Relaxed structures: Amm2 La4O4Se3(010) on P4/nbm BaAl2Te4(100)

1 cell of La4O4Se3(010) on 2 of BaAl2Te4(100), with [100] along [010]; the film is strained by +2.1% and +0.1% in the plane and −0.8% along its normal. The learned potential PET-MAD placed the film on the substrate, for up to three pairs of terminations. DFT then relaxed up to 6 Å on each side of the interface, with the rest of the substrate held and the rest of the film rigid, and the same atoms of each slab alone.

The strained slab of Amm2 La4O4Se3(010) alone (36 La, 36 O and 27 Se atoms), relaxed in r2SCAN+rVV10:
99
Lattice="0 8.5429 0 -13.4352 0 0 0 0 30.24" pbc="T T F"
O -10.032 7.36 7.03
La -4.04 7.382 6.965
O -3.471 1.015 7.087
Se -13.178 1.867 7.067
Se -13.155 4.377 7.068
O -3.474 5.2 7.089
La -9.06 5.289 7.148
La -9.061 0.888 7.154
O -9.63 3.09 7.192
La -4.288 3.105 7.213
Se -0.587 7.393 7.175
Se -6.871 7.348 8.609
Se -6.606 1.723 8.862
Se -6.617 4.411 8.868
La -11.476 7.354 8.91
La -1.967 0.891 9
La -11.241 3.096 9.034
La -1.963 5.325 8.994
O -3.337 7.377 9.043
O -10.182 0.878 9.051
O -3.066 3.107 9.064
O -10.164 5.303 9.052
O -10.167 7.357 11.037
La -4.556 7.372 11.02
La -8.912 0.852 11.087
O -3.417 0.927 11.066
Se -13.271 1.831 11.148
O -9.799 3.097 11.088
La -4.373 3.108 11.083
Se -13.252 4.41 11.145
La -8.887 5.336 11.082
O -3.396 5.282 11.064
Se -0.364 7.396 11.13
O -10.162 0.909 13.091
La -2.155 0.86 13.091
Se -6.575 1.879 13.092
La -11.112 3.091 13.093
O -3.09 3.099 13.091
Se -6.507 4.386 13.094
O -10.109 5.292 13.091
La -2.127 5.367 13.09
La -11.36 7.335 13.092
Se -7.157 7.442 13.09
O -3.457 7.366 13.09
La -8.873 0.86 15.12
O -3.444 0.909 15.121
Se -13.293 1.879 15.121
O -9.807 3.099 15.121
La -4.394 3.091 15.122
Se -13.225 4.386 15.124
O -3.391 5.292 15.121
La -8.845 5.367 15.12
La -4.643 7.335 15.122
O -10.175 7.366 15.12
Se -0.44 7.442 15.12
La -2.127 5.367 17.149
Se -7.157 7.442 17.149
O -3.457 7.366 17.15
O -10.162 0.909 17.151
La -2.155 0.86 17.15
Se -6.575 1.879 17.151
La -11.112 3.091 17.152
O -3.09 3.099 17.151
Se -6.507 4.386 17.153
O -10.109 5.292 17.151
La -11.36 7.335 17.152
La -8.893 0.845 19.142
Se -13.268 1.855 19.067
O -9.784 3.095 19.135
Se -13.252 4.364 19.07
La -8.867 5.35 19.145
Se -0.414 7.389 19.073
O -3.434 0.919 19.155
La -4.377 3.112 19.151
O -3.408 5.289 19.155
O -10.155 7.358 19.175
La -4.602 7.368 19.19
O -10.21 0.878 21.138
O -3.033 3.107 21.145
O -10.183 5.308 21.135
O -3.356 7.371 21.144
La -1.968 0.875 21.19
La -11.246 3.1 21.168
La -1.952 5.343 21.2
La -11.514 7.356 21.26
Se -6.599 1.873 21.368
Se -6.594 4.348 21.378
Se -6.97 7.374 21.734
O -9.664 3.088 23.009
Se -0.619 7.41 23.007
La -9.15 0.879 23.069
O -3.448 0.993 23.105
La -4.185 3.106 23.053
O -3.423 5.213 23.114
La -9.157 5.311 23.081
Se -13.159 1.911 23.186
Se -13.104 4.384 23.191
O -10.154 7.362 23.166
La -4.08 7.374 23.211
